Relaxed point defects in YInSe2 (R-3m)

Each is one defect in a periodic cell, named by the atoms that it adds and removes. Nearby atoms may have rearranged, and its site needn't be the most stable one. Unless it was free, the lattice is the bulk crystal's, which may come from another functional.

One Se vacancy (In12Se23Y12, charge +2), loosely relaxed in r2SCAN+rVV10:
47
Lattice="-8.2137 2.3711 -7.6745 -2.0534 -8.2988 -7.6745 -10.2671 1.1855 7.6745" pbc="T T T"
In -10.284 -3.646 -11.773
Se -6.173 -5.898 -9.285
Se -12.355 -2.401 -9.266
Se -8.195 -2.394 -9.29
Y -16.45 -4.734 -7.696
Y -10.273 -1.214 -7.714
Y -8.021 -4.629 -7.56
Y -14.364 -1.184 -7.65
Y -12.504 -4.644 -7.545
Se -8.281 -7.069 -6.174
Se -10.266 -3.633 -6.179
Se -4.108 -7.119 -6.109
Se -18.513 -3.576 -6.089
Se -8.218 0.004 -6.112
Se -14.441 -3.534 -5.986
Se -6.085 -3.512 -6.022
Se -12.258 0.036 -6.034
In -10.193 1.226 -4.112
In -6.235 1.212 -4.103
In -10.243 -5.909 -3.887
In -14.377 -5.937 -3.781
In -12.273 -2.353 -3.785
In -4.092 -2.356 -3.788
In -14.331 1.218 -3.792
In -6.165 -5.948 -3.742
In -16.468 -2.396 -3.695
In -8.235 -2.36 -3.738
Se -12.312 -4.723 -1.657
Se -16.406 2.373 -1.657
Se -8.196 -4.726 -1.614
Se -14.328 -1.159 -1.636
Se -10.245 -1.164 -1.569
Se -6.211 -1.199 -1.583
Se -2.076 -1.194 -1.634
Se -12.291 2.38 -1.574
Y -10.278 -3.581 -0.019
Y -14.34 -3.547 -0.034
Y -16.403 0.026 -0.037
Y -12.305 0.01 0.036
Y -4.138 0.012 -0.036
Y -8.224 -0.198 0.133
Se -10.221 1.217 1.562
Se -12.322 -2.43 1.663
Se -8.227 -2.439 1.686
Se -14.423 1.217 1.655
In -10.279 -1.179 3.897
Y -10.282 1.178 7.594

One Se vacancy (In12Se23Y12, charge -2), loosely relaxed in r2SCAN+rVV10:
47
Lattice="-8.2137 2.3711 -7.6745 -2.0534 -8.2988 -7.6745 -10.2671 1.1855 7.6745" pbc="T T T"
In -10.22 -3.536 -11.2
In -8.964 -6.403 -10.333
Se -6.114 -5.983 -9.331
Se -12.34 -2.376 -9.272
Se -8.173 -2.383 -9.236
Y -16.471 -4.746 -7.722
Y -12.35 -4.736 -7.702
Y -8.167 -4.735 -7.675
Y -14.377 -1.197 -7.684
Y -10.251 -1.183 -7.655
Se -4.086 -7.131 -6.157
Se -18.506 -3.556 -6.178
Se -8.219 -7.15 -6.125
Se -14.407 -3.607 -6.082
Se -10.27 -3.623 -6.136
Se -6.112 -3.6 -6.094
Se -12.327 -0.027 -6.057
Se -8.2 -0.008 -6.144
In -14.417 -6.036 -3.965
In -6.02 -6.03 -3.956
In -16.652 -2.548 -3.963
In -10.244 -5.969 -3.858
In -4.019 -2.503 -3.89
In -12.315 -2.349 -3.871
In -8.161 -2.062 -3.87
In -14.391 1.144 -3.905
In -9.591 1.879 -2.772
Se -12.323 -4.798 -1.728
Se -8.174 -4.757 -1.701
Se -6.071 -1.261 -1.672
Se -14.397 -1.208 -1.707
Se -10.292 -1.209 -1.708
Se -2.05 -1.24 -1.657
Se -16.42 2.335 -1.688
Se -12.39 2.367 -1.681
Y -14.344 -3.592 -0.078
Y -10.266 -3.595 -0.127
Y -12.349 -0.011 -0.093
Y -8.198 -0.014 -0.123
Y -16.409 0.004 -0.004
Y -4.075 -0.047 -0.014
Se -12.301 -2.365 1.427
Se -8.253 -2.371 1.524
Se -10.255 1.146 1.513
Se -14.357 1.173 1.567
In -10.419 -1.426 3.747
Y -10.255 1.149 7.628

One Se vacancy (In12Se23Y12, charge +1, atomic moments summing to 0.4 μB), loosely relaxed in r2SCAN+rVV10:
47
Lattice="-8.2137 2.3711 -7.6745 -2.0534 -8.2988 -7.6745 -10.2671 1.1855 7.6745" pbc="T T T"
In -10.271 -3.724 -11.58
Se -6.181 -5.915 -9.299
Se -12.332 -2.392 -9.277
Se -8.217 -2.391 -9.303
Y -16.442 -4.741 -7.69
Y -14.362 -1.177 -7.666
Y -10.269 -1.196 -7.689
Y -12.378 -4.706 -7.625
Y -8.142 -4.698 -7.628
Se -8.246 -7.09 -6.117
Se -4.104 -7.119 -6.085
Se -18.497 -3.565 -6.075
Se -14.378 -3.572 -6.052
Se -10.265 -3.592 -6.117
Se -6.151 -3.549 -6.076
Se -8.217 0.007 -6.087
Se -12.288 0.02 -6.045
In -10.264 -5.923 -3.872
In -10.127 1.265 -3.875
In -6.296 1.262 -3.918
In -14.389 -5.938 -3.83
In -6.168 -5.934 -3.781
In -12.286 -2.351 -3.822
In -8.223 -2.373 -3.779
In -4.094 -2.365 -3.834
In -14.335 1.21 -3.826
In -16.435 -2.374 -3.749
Se -12.316 -4.728 -1.644
Se -8.202 -4.732 -1.616
Se -14.353 -1.172 -1.629
Se -10.251 -1.158 -1.608
Se -6.188 -1.183 -1.601
Se -2.066 -1.19 -1.628
Se -16.413 2.371 -1.645
Se -12.289 2.375 -1.608
Y -14.354 -3.558 -0.023
Y -10.278 -3.568 -0.013
Y -8.214 -0.064 0.05
Y -16.42 0.02 -0.025
Y -12.317 0.003 0.019
Y -4.119 0.006 -0.014
Se -12.325 -2.405 1.634
Se -8.231 -2.365 1.623
Se -14.406 1.201 1.632
Se -10.25 1.198 1.588
In -10.285 -1.19 3.846
Y -10.273 1.184 7.629

One Se vacancy (In12Se23Y12, charge -1, atomic moments summing to 0.5 μB), loosely relaxed in r2SCAN+rVV10:
47
Lattice="-8.2137 2.3711 -7.6745 -2.0534 -8.2988 -7.6745 -10.2671 1.1855 7.6745" pbc="T T T"
In -10.267 -3.814 -11.254
In -8.92 -6.608 -10.432
Se -6.133 -5.963 -9.321
Se -12.332 -2.392 -9.336
Se -8.204 -2.405 -9.343
Y -16.464 -4.749 -7.71
Y -12.338 -4.739 -7.716
Y -8.176 -4.738 -7.696
Y -10.255 -1.185 -7.721
Se -18.494 -3.557 -6.154
Se -10.264 -3.607 -6.171
Se -8.211 -0.029 -6.19
Se -8.215 -7.121 -6.117
Se -4.094 -7.126 -6.137
Se -14.371 -3.597 -6.112
Se -6.158 -3.576 -6.12
Se -12.312 -0.035 -6.089
In -6.088 -5.979 -3.95
In -14.436 -5.982 -3.935
In -16.542 -2.499 -3.932
In -4.1 -2.376 -3.914
In -12.292 -2.342 -3.88
In -8.2 -2.116 -3.929
In -14.315 1.151 -3.899
In -10.235 -5.908 -3.824
In -9.672 1.645 -2.83
Se -12.32 -4.761 -1.697
Se -8.193 -4.744 -1.671
Se -14.365 -1.211 -1.686
Se -10.277 -1.172 -1.652
Se -6.115 -1.211 -1.657
Se -2.054 -1.201 -1.679
Se -16.414 2.362 -1.703
Se -12.358 2.351 -1.655
Y -10.274 -3.591 -0.066
Y -16.422 0.012 -0.06
Y -14.341 -3.582 -0.043
Y -6.141 -3.562 -0.037
Y -12.357 -0.018 -0.024
Y -8.199 -0.031 -0.012
Y -4.073 -0.037 -0.007
Se -10.259 1.175 1.55
Se -12.31 -2.384 1.551
Se -8.226 -2.385 1.564
Se -14.394 1.172 1.577
In -10.308 -1.238 3.756
Y -10.26 1.16 7.632

One Y vacancy (In12Se24Y11, charge -3), relaxed in r2SCAN+rVV10:
47
Lattice="-8.2137 2.3711 -7.6745 -2.0534 -8.2988 -7.6745 -10.2671 1.1855 7.6745" pbc="T T T"
In -10.293 -3.616 -11.713
Se -10.285 -5.94 -9.315
Se -6.123 -5.916 -9.341
Se -12.334 -2.396 -9.289
Se -8.183 -2.346 -9.342
Y -8.23 -4.753 -7.764
Y -12.312 -4.75 -7.679
Y -10.244 -1.154 -7.734
Y -16.455 -4.74 -7.624
Se -12.284 0.019 -6.161
Se -8.21 -7.101 -6.13
Se -14.335 -3.553 -6.065
Se -10.254 -3.562 -6.132
Se -6.199 -3.58 -6.149
Se -4.212 -7.075 -6.005
Se -8.231 -0.114 -6.005
Se -18.379 -3.503 -5.928
In -6.193 -5.917 -4.1
In -8.223 -2.409 -4.097
In -16.379 -2.344 -4.068
In -10.296 1.166 -4.065
In -6.22 1.187 -4.044
In -14.304 -5.924 -3.639
In -10.232 -5.907 -3.612
In -4.145 -2.394 -3.615
In -12.303 -2.332 -3.588
In -14.334 1.176 -3.583
Se -2.147 -1.239 -1.752
Se -12.293 -4.626 -1.674
Se -16.312 2.334 -1.675
Se -10.272 -1.18 -1.552
Se -6.188 -1.188 -1.616
Se -12.316 2.361 -1.554
Se -8.241 -4.76 -1.525
Se -14.326 -1.161 -1.531
Y -4.069 0.003 -0.058
Y -14.348 -3.599 -0.003
Y -6.158 -3.556 -0.003
Y -16.448 0.042 -0.004
Y -8.214 0.009 -0.003
Y -10.276 -3.587 0.053
Y -12.293 0.015 0.081
Se -8.19 -2.341 1.61
Se -10.239 1.2 1.634
Se -12.341 -2.395 1.657
Se -14.403 1.176 1.656
In -10.234 -1.121 4.03

One In vacancy (In11Se24Y12, charge -1), relaxed in r2SCAN+rVV10:
47
Lattice="-8.2137 2.3711 -7.6745 -2.0534 -8.2988 -7.6745 -10.2671 1.1855 7.6745" pbc="T T T"
In -10.272 -3.552 -11.51
Se -10.26 -5.932 -9.298
Se -6.157 -5.926 -9.299
Se -12.316 -2.376 -9.298
Se -8.206 -2.376 -9.295
Y -8.216 -4.75 -7.664
Y -16.44 -4.745 -7.696
Y -12.304 -4.748 -7.663
Y -10.267 -1.209 -7.668
Se -8.219 -7.117 -6.063
Se -4.105 -7.123 -6.066
Se -18.483 -3.561 -6.061
Se -14.378 -3.563 -6.073
Se -10.266 -3.569 -6.062
Se -6.162 -3.56 -6.067
Se -12.321 -0.004 -6.068
Se -8.217 -0.003 -6.063
In -6.26 -5.937 -3.853
In -10.279 1.172 -3.862
In -14.268 -5.926 -3.84
In -12.279 -2.451 -3.849
In -8.267 -2.461 -3.827
In -16.411 -2.367 -3.828
In -4.103 -2.377 -3.845
In -6.152 1.17 -3.845
In -14.414 1.255 -3.837
Se -12.312 -4.747 -1.618
Se -8.211 -4.747 -1.619
Se -14.37 -1.187 -1.619
Se -10.261 -1.185 -1.614
Se -6.158 -1.186 -1.625
Se -2.049 -1.188 -1.618
Se -16.422 2.375 -1.627
Se -12.314 2.37 -1.614
Y -14.359 -3.566 -0.016
Y -10.267 -3.57 -0.021
Y -6.168 -3.563 -0.02
Y -16.423 0.016 -0.015
Y -12.312 0 0.009
Y -8.208 0.005 0.013
Y -4.122 0.006 0.003
Se -12.319 -2.38 1.612
Se -8.215 -2.379 1.606
Se -14.374 1.184 1.613
Se -10.267 1.181 1.605
In -10.211 -1.105 3.839
Y -10.256 1.182 7.655

One interstitial Se atom (In12Se25Y12, charge -2), relaxed in r2SCAN+rVV10:
49
Lattice="-8.2137 2.3711 -7.6745 -2.0534 -8.2988 -7.6745 -10.2671 1.1855 7.6745" pbc="T T T"
Y -10.272 -5.927 -15.178
In -10.201 -3.471 -11.543
Se -10.237 -5.902 -9.429
Se -12.218 -2.32 -9.312
Se -6.221 -5.982 -9.213
Se -8.284 -2.376 -9.21
Y -16.43 -4.719 -7.757
Y -12.295 -4.714 -7.81
Y -8.267 -4.765 -7.668
Y -4.136 -4.78 -7.704
Y -6.198 -1.188 -7.678
Y -10.275 -1.179 -7.527
Se -14.363 -3.499 -6.262
Se -6.225 -3.601 -6.141
Se -8.259 -7.117 -6.009
Se -10.297 -3.585 -6.006
Se -18.387 -3.501 -6.039
Se -12.428 -0.056 -5.966
Se -4.122 -7.076 -5.937
Se -8.193 -0.029 -5.93
In -10.372 -5.999 -3.867
In -6.156 -5.913 -3.863
In -8.193 -2.374 -3.862
In -16.356 -2.33 -3.912
In -6.072 1.21 -3.863
In -14.401 -5.578 -3.815
In -12.451 -2.458 -3.801
In -4.263 -2.457 -3.829
In -14.538 1.115 -3.794
In -10.351 1.145 -3.733
Se -8.212 -4.75 -1.744
Se -12.33 -4.851 -1.585
Se -10.345 -1.154 -1.594
Se -6.071 -1.115 -1.635
Se -12.336 2.288 -1.588
Se -14.322 -1.15 -1.507
Se -16.512 2.416 -1.546
Se -2.054 -1.179 -1.23
Y -10.254 -3.582 -0.105
Y -6.131 -3.536 -0.138
Y -8.183 0.017 -0.134
Y -4.113 -0.004 0.149
Y -12.293 0.005 0.393
Se -8.173 -2.392 1.395
Se -9.983 1.358 1.427
Se -12.315 -2.65 1.497
Se -14.587 1.324 1.531
Se -12.158 0.036 3.287
In -9.887 -1.376 3.876

One interstitial Se atom (In12Se25Y12, charge -1, atomic moments summing to 0.7 μB), relaxed in r2SCAN+rVV10:
49
Lattice="-8.2137 2.3711 -7.6745 -2.0534 -8.2988 -7.6745 -10.2671 1.1855 7.6745" pbc="T T T"
In -10.189 -3.537 -11.561
Se -10.214 -5.889 -9.38
Se -12.254 -2.284 -9.388
Se -6.243 -5.946 -9.155
Se -8.271 -2.414 -9.15
Y -16.451 -4.733 -7.764
Y -12.317 -4.694 -7.836
Y -4.148 -4.771 -7.65
Y -8.262 -4.764 -7.564
Y -6.203 -1.2 -7.629
Y -8.235 2.361 -7.562
Y -10.288 -1.182 -7.547
Se -14.368 -3.525 -6.269
Se -18.419 -3.52 -6.077
Se -8.273 -7.165 -6.014
Se -4.116 -7.11 -5.953
Se -10.346 -3.574 -6.01
Se -6.171 -3.565 -5.979
Se -12.425 -0.053 -5.989
Se -8.221 -0.005 -5.945
In -10.385 -6 -3.857
In -16.389 -2.349 -3.883
In -6.113 1.251 -3.882
In -6.183 -5.967 -3.84
In -14.513 -5.455 -3.779
In -12.441 -2.407 -3.772
In -8.253 -2.368 -3.839
In -4.005 -2.319 -3.797
In -14.465 1.1 -3.763
In -10.327 1.157 -3.788
Se -8.232 -4.759 -1.739
Se -6.05 -1.171 -1.719
Se -12.374 -4.824 -1.607
Se -10.363 -1.168 -1.608
Se -12.356 2.279 -1.6
Se -16.517 2.366 -1.583
Se -14.354 -1.166 -1.486
Se -2.083 -1.195 -1.309
Y -8.172 -0.016 -0.167
Y -10.274 -3.588 -0.104
Y -6.152 -3.55 -0.132
Y -4.122 -0.01 0.125
Y -12.291 0.009 0.32
Se -8.189 -2.379 1.389
Se -9.978 1.353 1.399
Se -12.317 -2.622 1.537
Se -14.571 1.311 1.563
Se -11.93 0.179 3.195
In -9.852 -1.551 3.915

One interstitial Y atom (In12Se24Y13, charge +3), relaxed in r2SCAN+rVV10:
49
Lattice="-8.2137 2.3711 -7.6745 -2.0534 -8.2988 -7.6745 -10.2671 1.1855 7.6745" pbc="T T T"
Y -10.247 -5.919 -15.322
In -10.286 -3.575 -11.521
Se -10.26 -5.924 -9.27
Se -6.142 -5.907 -9.271
Se -12.348 -2.364 -9.265
Se -8.184 -2.364 -9.276
Y -12.332 -4.751 -7.681
Y -16.398 -4.716 -7.681
Y -8.226 -4.75 -7.653
Y -10.256 -1.198 -7.653
Y -4.122 -4.72 -7.631
Y -14.385 -1.19 -7.598
Y -6.149 -1.213 -7.629
Se -8.229 -7.127 -6.069
Se -4.104 -7.115 -6.063
Se -18.48 -3.558 -6.081
Se -10.285 -3.563 -6.069
Se -12.292 0.014 -6.061
Se -8.214 0.001 -6.06
Se -14.373 -3.574 -6.009
Se -6.178 -3.57 -6.008
In -6.223 -6.021 -3.88
In -16.482 -2.402 -3.89
In -8.322 -2.379 -3.88
In -12.253 -2.274 -3.887
In -14.254 1.195 -3.891
In -10.207 1.219 -3.887
In -10.258 -5.922 -3.8
In -6.186 1.179 -3.845
In -14.347 -5.322 -3.551
In -4.66 -2.693 -3.549
Se -14.44 -1.224 -1.675
Se -10.208 -1.207 -1.678
Se -12.308 2.433 -1.676
Se -12.328 -4.699 -1.589
Se -8.201 -4.733 -1.6
Se -6.169 -1.211 -1.591
Se -2.045 -1.18 -1.627
Se -16.391 2.335 -1.588
Y -12.334 -0.008 -0.302
Y -10.233 -3.544 -0.004
Y -8.228 -0.006 -0.006
Y -4.113 0.014 0.022
Se -12.307 -2.288 1.571
Se -10.348 1.139 1.568
Se -14.296 1.157 1.57
Se -8.23 -2.362 1.671
Y -12.34 -0.01 3.247
In -9.73 -1.453 4.133

One interstitial Y atom (In12Se24Y13, charge +2, atomic moments summing to 0.5 μB), loosely relaxed in r2SCAN+rVV10:
49
Lattice="-8.2137 2.3711 -7.6745 -2.0534 -8.2988 -7.6745 -10.2671 1.1855 7.6745" pbc="T T T"
In -10.262 -3.557 -11.525
Se -10.264 -5.926 -9.277
Se -12.308 -2.369 -9.272
Se -6.193 -5.925 -9.232
Se -8.226 -2.398 -9.232
Y -12.329 -4.751 -7.691
Y -16.404 -4.722 -7.696
Y -4.119 -4.726 -7.655
Y -14.377 -1.185 -7.666
Y -6.15 -1.207 -7.651
Y -8.245 -4.761 -7.628
Y -20.501 -4.727 -7.634
Y -10.258 -1.206 -7.627
Se -4.1 -7.107 -6.055
Se -14.377 -3.55 -6.103
Se -6.174 -3.568 -6.06
Se -18.456 -3.546 -6.063
Se -8.204 0 -6.053
Se -8.238 -7.13 -6.037
Se -10.295 -3.572 -6.036
Se -12.315 0.002 -6.048
In -6.21 -5.994 -3.867
In -8.297 -2.381 -3.866
In -16.397 -2.348 -3.865
In -12.293 -2.31 -3.87
In -14.304 1.184 -3.875
In -10.216 1.213 -3.862
In -10.297 -5.944 -3.811
In -6.154 1.188 -3.849
In -14.398 -5.224 -3.573
In -4.687 -2.705 -3.582
Se -14.414 -1.212 -1.67
Se -10.215 -1.208 -1.689
Se -12.31 2.423 -1.69
Se -12.319 -4.721 -1.582
Se -8.221 -4.746 -1.638
Se -6.154 -1.176 -1.597
Se -2.045 -1.188 -1.587
Se -16.408 2.35 -1.583
Y -12.323 -0.001 -0.242
Y -10.238 -3.547 -0.014
Y -8.227 -0.002 -0.015
Y -4.118 0.016 0.043
Se -8.209 -2.373 1.579
Se -12.315 -2.289 1.576
Se -14.3 1.15 1.573
Se -10.337 1.146 1.565
Y -12.312 0.009 3.311
In -9.683 -1.545 4.109

One interstitial In atom (In13Se24Y12, charge +3), loosely relaxed in r2SCAN+rVV10:
49
Lattice="-8.2137 2.3711 -7.6745 -2.0534 -8.2988 -7.6745 -10.2671 1.1855 7.6745" pbc="T T T"
In -10.236 -3.603 -11.575
Se -6.194 -5.989 -9.36
Se -8.283 -2.372 -9.363
Se -10.299 -5.946 -9.331
Se -12.31 -2.381 -9.245
Y -8.264 -4.771 -7.799
Y -16.422 -4.694 -7.833
Y -20.48 -4.711 -7.671
Y -12.326 -4.786 -7.644
Y -14.427 -1.217 -7.556
Y -10.205 -1.221 -7.565
Se -6.154 -3.552 -6.231
Se -8.24 -7.066 -6.073
Se -4.07 -7.053 -6.112
Se -14.415 -3.622 -6.077
Se -10.239 -3.603 -6.073
Se -18.449 -3.539 -6.141
Se -12.327 -0.007 -6.062
Se -8.143 0.002 -6.113
In -4.094 -2.364 -5.221
In -14.37 -5.917 -3.875
In -10.267 -5.927 -3.901
In -6.16 -5.939 -3.92
In -16.451 -2.387 -3.914
In -12.317 -2.382 -3.905
In -8.223 -2.362 -3.923
In -14.383 1.193 -3.907
In -10.24 1.201 -3.891
In -6.187 1.235 -3.9
In -4.116 -2.374 -2.584
Se -12.297 -4.793 -1.725
Se -8.153 -4.705 -1.698
Se -14.37 -1.181 -1.736
Se -10.188 -1.178 -1.725
Se -16.46 2.418 -1.726
Se -12.275 2.434 -1.724
Se -6.167 -1.171 -1.568
Se -2.057 -1.188 -1.563
Y -14.373 -3.622 -0.234
Y -10.224 -3.575 -0.157
Y -16.488 0.034 -0.236
Y -12.272 0.026 -0.249
Y -8.256 0.017 0.032
Y -4.107 0.068 0.112
Se -12.314 -2.386 1.445
Se -14.385 1.197 1.442
Se -8.29 -2.375 1.598
Se -10.33 1.15 1.56
In -10.257 -1.191 3.801

One interstitial In atom (In13Se24Y12, charge +2, atomic moments summing to 0.7 μB), relaxed in r2SCAN+rVV10:
49
Lattice="-8.2137 2.3711 -7.6745 -2.0534 -8.2988 -7.6745 -10.2671 1.1855 7.6745" pbc="T T T"
In -10.215 -3.6 -11.585
Se -10.334 -5.967 -9.348
Se -6.161 -5.963 -9.346
Se -12.298 -2.369 -9.281
Se -8.24 -2.356 -9.343
Y -8.286 -4.785 -7.824
Y -16.42 -4.688 -7.837
Y -12.34 -4.783 -7.67
Y -14.402 -1.201 -7.601
Y -10.208 -1.218 -7.592
Se -18.452 -3.539 -6.155
Se -8.256 -7.104 -6.093
Se -4.065 -7.069 -6.101
Se -6.366 -3.683 -6.135
Se -14.399 -3.582 -6.089
Se -10.278 -3.599 -6.093
Se -12.316 0.001 -6.08
Se -8.153 0.01 -6.102
In -4.141 -2.382 -5.409
In -6.176 -5.987 -3.922
In -14.355 -5.884 -3.883
In -10.275 -5.933 -3.901
In -16.43 -2.376 -3.911
In -12.328 -2.378 -3.902
In -8.272 -2.354 -3.921
In -14.385 1.181 -3.903
In -10.265 1.188 -3.871
In -6.171 1.253 -3.91
In -4.1 -2.367 -2.74
Se -12.319 -4.761 -1.695
Se -8.129 -4.691 -1.72
Se -14.377 -1.188 -1.707
Se -10.24 -1.171 -1.701
Se -16.445 2.381 -1.696
Se -12.294 2.39 -1.702
Se -6.146 -1.165 -1.605
Se -2.057 -1.188 -1.584
Y -10.216 -3.574 -0.159
Y -14.377 -3.572 -0.128
Y -16.437 0.005 -0.125
Y -12.309 0.009 -0.149
Y -12.268 -7.084 -0.013
Y -8.258 0.003 0.005
Y -4.105 0.066 0.085
Se -12.157 -2.434 1.523
Se -14.342 1.372 1.525
Se -8.249 -2.38 1.588
Se -10.307 1.162 1.572
In -10.222 -1.197 3.794

Se in place of one Y atom (In12Se25Y11, charge -1), relaxed in r2SCAN+rVV10:
48
Lattice="-8.2137 2.3711 -7.6745 -2.0534 -8.2988 -7.6745 -10.2671 1.1855 7.6745" pbc="T T T"
In -10.296 -3.582 -11.567
Se -10.275 -5.923 -9.289
Se -6.145 -5.886 -9.346
Se -12.303 -2.356 -9.279
Se -8.209 -2.351 -9.243
Y -12.344 -4.752 -7.681
Y -8.212 -4.754 -7.696
Se -8.211 2.365 -7.676
Y -16.458 -4.773 -7.574
Y -10.251 -1.19 -7.597
Y -6.226 -1.193 -7.545
Se -3.989 -7.156 -6.2
Se -12.341 0.104 -6.163
Se -8.153 -7.114 -6.106
Se -18.646 -3.601 -6.13
Se -10.317 -3.615 -6.084
Se -6.076 -3.648 -6.066
Se -14.372 -3.549 -6.008
Se -8.255 -0.405 -5.697
In -6.087 -6.012 -3.975
In -8.229 -2.672 -3.99
In -10.289 1.11 -3.955
In -16.532 -2.409 -3.938
In -6.251 1.131 -3.915
In -14.285 -5.881 -3.761
In -10.243 -5.86 -3.723
In -4.003 -2.339 -3.737
In -12.308 -2.076 -3.684
In -14.44 1.257 -3.715
Se -12.281 -4.345 -1.981
Se -6.162 -1.199 -1.668
Se -14.463 -1.099 -1.61
Se -10.219 -1.132 -1.592
Se -12.383 2.363 -1.569
Se -8.197 -4.851 -1.513
Se -1.888 -1.146 -1.545
Se -16.549 2.409 -1.476
Y -14.309 -3.554 -0.13
Y -10.286 -3.558 -0.08
Y -4.077 0.024 -0.103
Y -6.161 -3.56 -0.002
Y -12.327 0.002 0.019
Y -8.191 0.003 0.003
Se -12.326 -2.399 1.57
Se -8.232 -2.393 1.602
Se -10.263 1.172 1.611
Se -14.39 1.137 1.671
In -10.24 -1.166 3.89

Se in place of one Y atom (In12Se25Y11, charge -3), relaxed in r2SCAN+rVV10:
48
Lattice="-8.2137 2.3711 -7.6745 -2.0534 -8.2988 -7.6745 -10.2671 1.1855 7.6745" pbc="T T T"
In -10.322 -3.608 -11.682
Se -6.147 -5.88 -9.386
Se -8.195 -2.358 -9.396
Se -10.323 -5.939 -9.338
Se -12.306 -2.353 -9.278
Y -8.263 -4.719 -7.796
Y -10.135 -1.039 -7.751
Y -12.303 -4.686 -7.669
Y -14.325 -1.149 -7.657
Y -6.272 -1.044 -7.693
Y -16.48 -4.715 -7.644
Se -8.109 1.023 -7.352
Se -6.214 -3.566 -6.263
Se -8.208 -7.088 -6.159
Se -10.249 -3.533 -6.163
Se -12.223 0.079 -6.247
Se -14.354 -3.517 -6.096
Se -4.265 -7.046 -6.026
Se -18.33 -3.425 -5.897
Se -8.318 -0.513 -5.482
In -6.194 -5.882 -4.227
In -16.337 -2.284 -4.046
In -10.454 1.182 -3.854
In -6.191 1.249 -3.903
In -10.222 -5.888 -3.754
In -14.32 -5.877 -3.69
In -8.074 -2.781 -3.72
In -4.315 -2.451 -3.709
In -12.327 -2.303 -3.561
In -14.158 1.118 -3.649
Se -2.368 -1.233 -2.026
Se -16.106 2.362 -1.964
Se -12.275 -4.607 -1.671
Se -10.292 -1.151 -1.551
Se -6.26 -1.166 -1.645
Se -8.254 -4.689 -1.487
Se -14.345 -1.118 -1.496
Se -12.308 2.388 -1.508
Y -4.076 0.033 -0.136
Y -14.354 -3.584 -0.029
Y -8.238 0.039 0.013
Y -10.306 -3.546 0.097
Y -12.334 0.045 0.112
Se -8.175 -2.295 1.621
Se -14.453 1.229 1.649
Se -12.378 -2.365 1.685
Se -10.25 1.228 1.654
In -10.24 -1.118 3.949

Se in place of one Y atom (In12Se25Y11, charge -2, atomic moments summing to 0.6 μB), relaxed in r2SCAN+rVV10:
48
Lattice="-8.2137 2.3711 -7.6745 -2.0534 -8.2988 -7.6745 -10.2671 1.1855 7.6745" pbc="T T T"
In -10.32 -3.593 -11.625
Se -6.13 -5.89 -9.414
Se -10.303 -5.937 -9.316
Se -12.335 -2.398 -9.261
Se -8.194 -2.326 -9.295
Y -8.222 -4.755 -7.779
Y -12.341 -4.764 -7.678
Y -14.378 -1.189 -7.675
Y -10.254 -1.161 -7.68
Y -16.453 -4.748 -7.485
Y -6.239 -1.179 -7.535
Se -4.005 -7.181 -6.242
Se -8.134 -7.102 -6.161
Se -6.129 -3.686 -6.165
Se -12.314 0.112 -6.221
Se -10.295 -3.606 -6.14
Se -14.315 -3.537 -6.002
Se -18.362 -3.437 -5.821
Se -8.29 -0.437 -5.687
In -6.094 -6.009 -4.079
In -8.214 -2.742 -4.059
In -16.372 -2.305 -4.024
In -10.334 1.07 -3.967
In -6.27 1.137 -3.931
In -14.267 -5.887 -3.745
In -10.201 -5.816 -3.709
In -4.164 -2.443 -3.649
In -12.323 -2.009 -3.617
In -14.437 1.259 -3.605
Se -12.247 -4.31 -1.984
Se -2.172 -1.312 -1.853
Se -6.22 -1.21 -1.671
Se -8.222 -4.862 -1.46
Se -14.405 -1.06 -1.508
Se -10.242 -1.147 -1.54
Se -12.406 2.356 -1.519
Se -16.525 2.43 -1.436
Y -4.079 0.005 -0.191
Y -14.306 -3.574 -0.141
Y -10.276 -3.589 0.004
Y -8.2 0.01 0.004
Se -18.471 3.549 -0.004
Y -12.308 0.013 0.102
Se -12.344 -2.423 1.612
Se -8.201 -2.35 1.59
Se -10.23 1.188 1.645
Se -14.409 1.141 1.731
In -10.218 -1.158 3.945

Se in place of one In atom (In11Se25Y12, charge +1), relaxed in r2SCAN+rVV10:
48
Lattice="-8.2137 2.3711 -7.6745 -2.0534 -8.2988 -7.6745 -10.2671 1.1855 7.6745" pbc="T T T"
In -10.359 -3.684 -11.541
Se -8.168 -2.111 -9.548
Se -10.234 -5.887 -9.326
Se -6.105 -5.874 -9.273
Se -12.312 -2.272 -9.333
Y -8.204 -4.732 -7.71
Y -12.249 -4.619 -7.713
Y -10.267 -1.084 -7.696
Y -4.127 -4.726 -7.628
Y -16.349 -4.648 -7.638
Se -10.189 -3.461 -6.158
Se -8.214 -7.026 -6.101
Se -14.293 -3.496 -6.073
Se -6.199 -3.498 -6.092
Se -8.197 0.033 -6.069
Se -4.115 -7.083 -6.026
Se -18.46 -3.509 -6.034
Se -12.311 0.045 -6.047
In -8.267 -2.395 -3.86
In -6.133 1.182 -3.926
In -14.409 1.399 -3.898
In -6.287 -5.866 -3.816
In -16.219 -2.534 -3.822
In -12.219 -2.404 -3.823
In -10.286 1.177 -3.84
In -14.147 -5.963 -3.702
In -4.152 -2.244 -3.716
Se -8.188 -4.693 -1.599
Se -14.322 -1.192 -1.556
Se -6.17 -1.155 -1.586
Se -10.252 -1.146 -1.59
Se -2.07 -1.114 -1.622
Se -12.252 2.437 -1.588
Se -12.328 -4.665 -1.531
Se -16.368 2.426 -1.518
Y -12.327 -7.054 0.028
Y -10.236 -3.552 -0.045
Y -6.137 -3.53 0
Y -16.38 0.039 0.015
Y -4.116 0.035 0.018
Y -12.323 0.069 -0.033
Y -8.186 0.066 -0.025
Se -10.268 1.273 1.519
Se -14.371 1.245 1.582
Se -8.249 -2.337 1.683
Se -12.145 -2.244 1.82
In -10.176 -1.763 3.576
Se -9.25 0.638 3.86
